Relaxed structures from a DFT study of the reaction GaCl(g) → GaCl* (adsorption of a growth species) on clean GaAs(001)-c(4×4)β

They can include metastable forms and reference structures, such as a clean host or a free molecule. Learned potentials proposed many of the starting structures, and made any amorphous part.

A slab (As38ClGa25H12), relaxed in r2SCAN+rVV10 with the first 28 atoms held:
76
Lattice="11.2954 0 0 0 11.2954 0 0 0 25" pbc="T T F"
H 0.589 0.589 6
H 6.237 0.589 6
H 2.235 2.235 6
H 7.882 2.235 6
H 5.058 5.058 6
H 10.706 5.058 6
H 0.589 6.237 6
H 6.237 6.237 6
H 2.235 7.882 6
H 7.882 7.882 6
H 5.058 10.706 6
H 10.706 10.706 6
As 1.412 1.412 6.994
As 7.06 1.412 6.994
As 4.236 4.236 6.994
As 9.883 4.236 6.994
As 1.412 7.06 6.994
As 7.06 7.06 6.994
As 4.236 9.883 6.994
As 9.883 9.883 6.994
Ga 2.824 0 8.406
Ga 8.472 0 8.406
Ga 0 2.824 8.406
Ga 5.648 2.824 8.406
Ga 2.824 5.648 8.406
Ga 8.472 5.648 8.406
Ga 0 8.472 8.406
Ga 5.648 8.472 8.406
As 4.222 1.476 9.846
As 9.866 1.451 9.812
As 1.479 4.217 9.817
As 7.084 4.204 9.819
As 4.222 7.078 9.815
As 9.884 7.091 9.809
As 1.436 9.883 9.814
As 7.101 9.896 9.808
Ga 0.058 0.085 11.202
Ga 5.703 0.058 11.204
Ga 5.619 5.6 11.214
Ga 0.052 5.665 11.174
Ga 2.896 8.551 11.231
Ga 8.561 8.566 11.22
Ga 2.917 2.938 11.338
Ga 8.532 2.88 11.267
As 7.066 7.099 12.469
As 9.989 4.25 12.618
As 1.502 7.057 12.587
As 4.301 9.959 12.606
As 7.135 1.446 12.698
As 1.421 1.529 12.653
As 9.954 9.981 12.653
As 4.272 4.315 12.879
Ga 8.512 5.725 13.812
Ga 5.561 8.339 13.918
Ga 0.188 8.581 13.921
Ga 2.988 0.2 13.967
Ga 8.624 0.103 14.146
Ga 5.629 2.687 14.196
Ga 0.008 2.886 14.191
Ga 2.712 5.745 14.295
As 9.898 7.188 15.182
As 7.029 9.741 15.276
As 1.649 9.957 15.34
As 7.304 4.486 15.492
As 4.353 7.095 15.602
As 4.209 1.391 15.724
As 9.771 1.594 15.69
As 1.335 4.255 15.732
Ga 0.272 0.269 16.498
As 10.966 5.738 16.817
As 8.37 8.239 16.771
As 3.387 8.988 16.81
As 5.309 10.73 16.792
As 8.902 4.409 17.348
As 7.061 6.144 17.277
Cl 1.003 0.615 18.488

A slab (As38ClGa25H12), relaxed in r2SCAN+rVV10 with the first 28 atoms held:
76
Lattice="11.2954 0 0 0 11.2954 0 0 0 25" pbc="T T F"
H 0.589 0.589 6
H 6.237 0.589 6
H 2.235 2.235 6
H 7.882 2.235 6
H 5.058 5.058 6
H 10.706 5.058 6
H 0.589 6.237 6
H 6.237 6.237 6
H 2.235 7.882 6
H 7.882 7.882 6
H 5.058 10.706 6
H 10.706 10.706 6
As 1.412 1.412 6.994
As 7.06 1.412 6.994
As 4.236 4.236 6.994
As 9.883 4.236 6.994
As 1.412 7.06 6.994
As 7.06 7.06 6.994
As 4.236 9.883 6.994
As 9.883 9.883 6.994
Ga 2.824 0 8.406
Ga 8.472 0 8.406
Ga 0 2.824 8.406
Ga 5.648 2.824 8.406
Ga 2.824 5.648 8.406
Ga 8.472 5.648 8.406
Ga 0 8.472 8.406
Ga 5.648 8.472 8.406
As 4.222 1.476 9.846
As 9.866 1.451 9.812
As 1.48 4.218 9.817
As 7.084 4.204 9.82
As 4.221 7.079 9.815
As 9.884 7.091 9.809
As 1.437 9.882 9.814
As 7.1 9.897 9.808
Ga 0.058 0.083 11.202
Ga 5.702 0.058 11.204
Ga 5.618 5.6 11.215
Ga 0.052 5.664 11.174
Ga 2.896 8.551 11.231
Ga 8.559 8.566 11.22
Ga 2.916 2.938 11.338
Ga 8.532 2.88 11.267
As 7.066 7.099 12.47
As 9.991 4.248 12.617
As 1.502 7.055 12.587
As 4.302 9.958 12.607
As 7.132 1.447 12.698
As 1.42 1.528 12.652
As 9.954 9.979 12.652
As 4.271 4.315 12.879
Ga 8.518 5.728 13.808
Ga 5.56 8.339 13.922
Ga 0.189 8.58 13.921
Ga 2.991 0.204 13.963
Ga 8.622 0.103 14.141
Ga 5.637 2.698 14.204
Ga 0.007 2.881 14.193
Ga 2.712 5.745 14.297
As 9.904 7.185 15.187
As 7.029 9.74 15.277
As 1.649 9.965 15.334
As 7.304 4.487 15.483
As 4.35 7.098 15.607
As 4.209 1.393 15.722
As 9.761 1.595 15.69
As 1.335 4.248 15.731
Ga 0.211 0.211 16.517
As 10.964 5.726 16.821
As 8.371 8.237 16.773
As 3.378 8.994 16.81
As 5.305 10.732 16.791
As 8.896 4.399 17.343
As 7.059 6.14 17.273
Cl 0.781 0.404 18.578

A slab (As38ClGa25H12), relaxed in r2SCAN+rVV10 with the first 28 atoms held:
76
Lattice="11.2954 0 0 0 11.2954 0 0 0 25" pbc="T T F"
H 0.589 0.589 6
H 6.237 0.589 6
H 2.235 2.235 6
H 7.882 2.235 6
H 5.058 5.058 6
H 10.706 5.058 6
H 0.589 6.237 6
H 6.237 6.237 6
H 2.235 7.882 6
H 7.882 7.882 6
H 5.058 10.706 6
H 10.706 10.706 6
As 1.412 1.412 6.994
As 7.06 1.412 6.994
As 4.236 4.236 6.994
As 9.883 4.236 6.994
As 1.412 7.06 6.994
As 7.06 7.06 6.994
As 4.236 9.883 6.994
As 9.883 9.883 6.994
Ga 2.824 0 8.406
Ga 8.472 0 8.406
Ga 0 2.824 8.406
Ga 5.648 2.824 8.406
Ga 2.824 5.648 8.406
Ga 8.472 5.648 8.406
Ga 0 8.472 8.406
Ga 5.648 8.472 8.406
As 9.872 1.447 9.825
As 4.212 1.47 9.818
As 1.469 4.212 9.818
As 7.083 4.222 9.813
As 4.222 7.083 9.813
As 9.886 7.102 9.811
As 1.447 9.872 9.825
As 7.102 9.886 9.811
Ga 0.037 0.038 11.223
Ga 5.662 0.037 11.173
Ga 5.607 5.607 11.216
Ga 0.037 5.662 11.174
Ga 8.599 8.599 11.239
Ga 2.919 2.919 11.313
Ga 8.553 2.925 11.252
Ga 2.924 8.553 11.252
As 7.1 7.1 12.439
As 1.462 1.462 12.623
As 7.047 1.51 12.561
As 1.51 7.047 12.561
As 9.971 4.297 12.668
As 4.297 9.971 12.668
As 9.97 9.97 12.759
As 4.272 4.272 12.851
Ga 8.435 5.74 13.9
Ga 5.74 8.435 13.9
Ga 8.46 0.216 14.009
Ga 0.216 8.459 14.009
Ga 2.918 0.146 14.081
Ga 0.146 2.918 14.082
Ga 5.655 2.684 14.218
Ga 2.684 5.655 14.218
As 9.874 7.138 15.323
As 7.137 9.874 15.323
As 7.089 4.396 15.404
As 4.395 7.089 15.404
As 9.904 1.558 15.474
As 1.558 9.904 15.473
As 4.195 1.389 15.741
As 1.389 4.195 15.742
Ga 10.715 10.715 16.689
As 8.926 3.46 16.833
As 10.748 5.315 16.807
As 3.459 8.925 16.833
As 8.866 8.866 16.805
As 5.314 10.748 16.806
As 5.843 5.843 16.953
Cl 11.173 11.173 18.761

A slab (As38ClGa25H12), relaxed in r2SCAN+rVV10 with the first 28 atoms held:
76
Lattice="11.2954 0 0 0 11.2954 0 0 0 25" pbc="T T F"
H 0.589 0.589 6
H 6.237 0.589 6
H 2.235 2.235 6
H 7.882 2.235 6
H 5.058 5.058 6
H 10.706 5.058 6
H 0.589 6.237 6
H 6.237 6.237 6
H 2.235 7.882 6
H 7.882 7.882 6
H 5.058 10.706 6
H 10.706 10.706 6
As 1.412 1.412 6.994
As 7.06 1.412 6.994
As 4.236 4.236 6.994
As 9.883 4.236 6.994
As 1.412 7.06 6.994
As 7.06 7.06 6.994
As 4.236 9.883 6.994
As 9.883 9.883 6.994
Ga 2.824 0 8.406
Ga 8.472 0 8.406
Ga 0 2.824 8.406
Ga 5.648 2.824 8.406
Ga 2.824 5.648 8.406
Ga 8.472 5.648 8.406
Ga 0 8.472 8.406
Ga 5.648 8.472 8.406
As 9.886 1.433 9.819
As 4.226 1.455 9.824
As 1.455 4.226 9.824
As 7.096 4.209 9.81
As 4.209 7.096 9.81
As 9.873 7.117 9.815
As 1.433 9.886 9.819
As 7.117 9.873 9.815
Ga 5.678 0.011 11.182
Ga 8.568 2.898 11.243
Ga 5.633 5.633 11.171
Ga 0.011 5.678 11.183
Ga 2.898 8.568 11.243
Ga 0.017 0.017 11.252
Ga 2.898 2.898 11.286
Ga 8.625 8.625 11.284
As 7.109 7.109 12.437
As 7.159 1.402 12.562
As 1.453 1.453 12.624
As 1.402 7.159 12.562
As 9.958 4.283 12.668
As 4.283 9.959 12.668
As 4.282 4.283 12.757
As 9.98 9.98 12.852
Ga 8.481 5.787 13.899
Ga 5.787 8.481 13.899
Ga 5.758 2.709 14.009
Ga 2.709 5.758 14.009
Ga 2.785 0.011 14.082
Ga 0.011 2.785 14.082
Ga 8.563 0.242 14.219
Ga 0.242 8.563 14.218
As 7.094 4.34 15.322
As 4.34 7.094 15.322
As 9.817 7.143 15.405
As 7.142 9.817 15.406
As 4.309 1.381 15.48
As 1.38 4.31 15.48
As 10.018 1.55 15.737
As 1.55 10.018 15.737
Ga 3.519 3.52 16.702
As 8.915 3.486 16.813
As 10.771 5.307 16.827
As 5.368 5.368 16.795
As 3.486 8.914 16.814
As 5.307 10.771 16.827
As 8.38 8.38 16.968
Cl 3.073 3.075 18.78

A slab (As38ClGa25H12), relaxed in r2SCAN+rVV10 with the first 28 atoms held:
76
Lattice="11.2954 0 0 0 11.2954 0 0 0 25" pbc="T T F"
H 0.589 0.589 6
H 6.237 0.589 6
H 2.235 2.235 6
H 7.882 2.235 6
H 5.058 5.058 6
H 10.706 5.058 6
H 0.589 6.237 6
H 6.237 6.237 6
H 2.235 7.882 6
H 7.882 7.882 6
H 5.058 10.706 6
H 10.706 10.706 6
As 1.412 1.412 6.994
As 7.06 1.412 6.994
As 4.236 4.236 6.994
As 9.883 4.236 6.994
As 1.412 7.06 6.994
As 7.06 7.06 6.994
As 4.236 9.883 6.994
As 9.883 9.883 6.994
Ga 2.824 0 8.406
Ga 8.472 0 8.406
Ga 0 2.824 8.406
Ga 5.648 2.824 8.406
Ga 2.824 5.648 8.406
Ga 8.472 5.648 8.406
Ga 0 8.472 8.406
Ga 5.648 8.472 8.406
As 9.873 1.429 9.821
As 4.223 1.473 9.822
As 1.473 4.223 9.822
As 7.087 4.201 9.813
As 4.201 7.088 9.813
As 9.894 7.111 9.816
As 1.429 9.873 9.821
As 7.111 9.894 9.816
Ga 0.043 0.043 11.242
Ga 5.701 0.071 11.184
Ga 5.613 5.613 11.176
Ga 0.071 5.701 11.185
Ga 8.62 8.62 11.248
Ga 2.895 2.896 11.309
Ga 8.528 2.864 11.255
Ga 2.864 8.528 11.255
As 7.104 7.104 12.403
As 1.456 1.457 12.648
As 9.99 4.262 12.569
As 4.263 9.99 12.568
As 7.102 1.457 12.694
As 1.457 7.102 12.694
As 4.278 4.278 12.8
As 9.978 9.978 12.801
Ga 8.508 5.717 13.764
Ga 5.716 8.508 13.764
Ga 2.891 0.041 14.067
Ga 0.039 2.888 14.068
Ga 8.618 0.219 14.203
Ga 5.603 2.714 14.205
Ga 2.714 5.603 14.207
Ga 0.219 8.618 14.203
As 7.186 4.426 15.326
As 9.794 7.049 15.322
As 4.426 7.186 15.327
As 7.049 9.794 15.322
As 4.172 1.342 15.715
As 10.042 1.596 15.715
As 1.34 4.17 15.714
As 1.598 10.043 15.712
Ga 1.455 1.454 16.535
As 10.705 5.33 16.846
As 6.208 6.208 16.77
As 8.022 8.023 16.775
As 5.33 10.706 16.846
As 8.905 3.531 16.857
As 3.531 8.906 16.857
Cl 1.454 1.446 18.731

A slab (As38ClGa25H12), relaxed in r2SCAN+rVV10 with the first 28 atoms held:
76
Lattice="11.2954 0 0 0 11.2954 0 0 0 25" pbc="T T F"
H 0.589 0.589 6
H 6.237 0.589 6
H 2.235 2.235 6
H 7.882 2.235 6
H 5.058 5.058 6
H 10.706 5.058 6
H 0.589 6.237 6
H 6.237 6.237 6
H 2.235 7.882 6
H 7.882 7.882 6
H 5.058 10.706 6
H 10.706 10.706 6
As 1.412 1.412 6.994
As 7.06 1.412 6.994
As 4.236 4.236 6.994
As 9.883 4.236 6.994
As 1.412 7.06 6.994
As 7.06 7.06 6.994
As 4.236 9.883 6.994
As 9.883 9.883 6.994
Ga 2.824 0 8.406
Ga 8.472 0 8.406
Ga 0 2.824 8.406
Ga 5.648 2.824 8.406
Ga 2.824 5.648 8.406
Ga 8.472 5.648 8.406
Ga 0 8.472 8.406
Ga 5.648 8.472 8.406
As 9.878 1.429 9.819
As 4.219 1.472 9.82
As 1.472 4.218 9.819
As 7.089 4.205 9.815
As 4.202 7.092 9.814
As 9.893 7.107 9.815
As 1.431 9.879 9.819
As 7.109 9.892 9.819
Ga 0.047 0.046 11.243
Ga 5.684 0.06 11.184
Ga 5.614 5.619 11.179
Ga 0.063 5.687 11.181
Ga 8.617 8.612 11.248
Ga 2.89 2.891 11.312
Ga 8.543 2.873 11.252
Ga 2.875 8.546 11.254
As 7.103 7.103 12.418
As 10.01 4.245 12.594
As 4.236 10.017 12.602
As 1.453 1.458 12.666
As 7.102 1.456 12.659
As 1.457 7.103 12.655
As 4.269 4.275 12.79
As 9.993 9.972 12.784
Ga 8.516 5.704 13.77
Ga 5.705 8.52 13.764
Ga 2.845 0.056 14.134
Ga 8.637 0.246 14.144
Ga 0.079 2.891 14.121
Ga 5.593 2.682 14.164
Ga 2.683 5.607 14.171
Ga 0.252 8.611 14.173
As 7.16 4.4 15.299
As 9.812 7.061 15.297
As 4.403 7.18 15.3
As 7.084 9.812 15.29
As 4.172 1.406 15.696
As 10.045 1.533 15.691
As 1.392 4.211 15.72
As 1.542 10.006 15.719
As 6.202 6.206 16.745
As 8.903 3.444 16.792
As 10.779 5.35 16.806
As 8.027 8.023 16.765
As 3.458 8.894 16.815
As 5.331 10.805 16.768
Ga 7.429 1.176 17.615
Cl 8.62 11.206 18.974

A slab (As38ClGa25H12), relaxed in r2SCAN+rVV10 with the first 28 atoms held:
76
Lattice="11.2954 0 0 0 11.2954 0 0 0 25" pbc="T T F"
H 0.589 0.589 6
H 6.237 0.589 6
H 2.235 2.235 6
H 7.882 2.235 6
H 5.058 5.058 6
H 10.706 5.058 6
H 0.589 6.237 6
H 6.237 6.237 6
H 2.235 7.882 6
H 7.882 7.882 6
H 5.058 10.706 6
H 10.706 10.706 6
As 1.412 1.412 6.994
As 7.06 1.412 6.994
As 4.236 4.236 6.994
As 9.883 4.236 6.994
As 1.412 7.06 6.994
As 7.06 7.06 6.994
As 4.236 9.883 6.994
As 9.883 9.883 6.994
Ga 2.824 0 8.406
Ga 8.472 0 8.406
Ga 0 2.824 8.406
Ga 5.648 2.824 8.406
Ga 2.824 5.648 8.406
Ga 8.472 5.648 8.406
Ga 0 8.472 8.406
Ga 5.648 8.472 8.406
As 9.879 1.429 9.82
As 4.22 1.472 9.82
As 1.47 4.219 9.818
As 7.09 4.204 9.816
As 4.202 7.092 9.812
As 9.893 7.108 9.817
As 1.428 9.88 9.819
As 7.11 9.891 9.818
Ga 0.045 0.046 11.249
Ga 5.686 0.06 11.183
Ga 5.616 5.622 11.178
Ga 0.059 5.684 11.185
Ga 2.889 2.89 11.306
Ga 8.546 2.874 11.254
Ga 2.87 8.543 11.251
Ga 8.619 8.614 11.25
As 7.105 7.105 12.418
As 10.016 4.235 12.603
As 4.243 10.008 12.595
As 1.46 1.458 12.666
As 7.104 1.455 12.659
As 1.454 7.103 12.656
As 4.261 4.281 12.781
As 9.984 9.979 12.793
Ga 8.52 5.704 13.764
Ga 5.707 8.519 13.771
Ga 2.852 0.042 14.119
Ga 5.583 2.686 14.143
Ga 0.086 2.876 14.135
Ga 8.627 0.25 14.166
Ga 2.68 5.609 14.173
Ga 0.248 8.613 14.172
As 7.149 4.405 15.292
As 9.814 7.054 15.298
As 4.406 7.171 15.3
As 7.072 9.817 15.298
As 4.17 1.408 15.694
As 10.043 1.536 15.693
As 1.4 4.21 15.725
As 1.549 10.006 15.715
As 8.9 3.431 16.779
As 10.778 5.338 16.806
As 6.195 6.198 16.758
As 8.019 8.016 16.754
As 3.456 8.883 16.814
As 5.324 10.789 16.782
Ga 6.785 1.775 17.612
Cl 5.588 3.046 18.96

A slab (As38ClGa25H12), relaxed in r2SCAN+rVV10 with the first 28 atoms held:
76
Lattice="11.2954 0 0 0 11.2954 0 0 0 25" pbc="T T F"
H 0.589 0.589 6
H 6.237 0.589 6
H 2.235 2.235 6
H 7.882 2.235 6
H 5.058 5.058 6
H 10.706 5.058 6
H 0.589 6.237 6
H 6.237 6.237 6
H 2.235 7.882 6
H 7.882 7.882 6
H 5.058 10.706 6
H 10.706 10.706 6
As 1.412 1.412 6.994
As 7.06 1.412 6.994
As 4.236 4.236 6.994
As 9.883 4.236 6.994
As 1.412 7.06 6.994
As 7.06 7.06 6.994
As 4.236 9.883 6.994
As 9.883 9.883 6.994
Ga 2.824 0 8.406
Ga 8.472 0 8.406
Ga 0 2.824 8.406
Ga 5.648 2.824 8.406
Ga 2.824 5.648 8.406
Ga 8.472 5.648 8.406
Ga 0 8.472 8.406
Ga 5.648 8.472 8.406
As 9.877 1.427 9.816
As 4.221 1.471 9.822
As 1.474 4.221 9.816
As 7.089 4.202 9.816
As 4.201 7.092 9.812
As 9.894 7.109 9.819
As 1.43 9.878 9.822
As 7.108 9.894 9.815
Ga 0.038 0.043 11.245
Ga 5.684 0.055 11.187
Ga 5.611 5.616 11.176
Ga 0.064 5.683 11.182
Ga 8.617 8.622 11.246
Ga 2.894 2.898 11.307
Ga 8.546 2.87 11.252
Ga 2.878 8.547 11.257
As 7.1 7.108 12.399
As 1.45 1.465 12.646
As 10.019 4.233 12.59
As 4.245 10.008 12.612
As 7.102 1.45 12.657
As 1.461 7.104 12.656
As 4.269 4.278 12.798
As 9.975 9.984 12.801
Ga 8.518 5.705 13.733
Ga 5.716 8.508 13.779
Ga 2.85 0.081 14.107
Ga 0.07 2.863 14.127
Ga 8.618 0.26 14.181
Ga 5.615 2.69 14.164
Ga 2.671 5.603 14.181
Ga 0.239 8.605 14.164
As 7.177 4.415 15.274
As 9.801 7.056 15.271
As 4.429 7.154 15.326
As 7.08 9.787 15.325
As 4.17 1.417 15.693
As 10.025 1.555 15.716
As 1.387 4.192 15.72
As 1.523 10.045 15.687
As 5.289 10.789 16.745
As 8.913 3.492 16.788
As 10.745 5.322 16.78
As 6.224 6.173 16.783
As 8.049 7.997 16.793
As 3.443 8.941 16.754
Cl 5.88 8.362 19.311
Ga 4.267 9.997 19.365
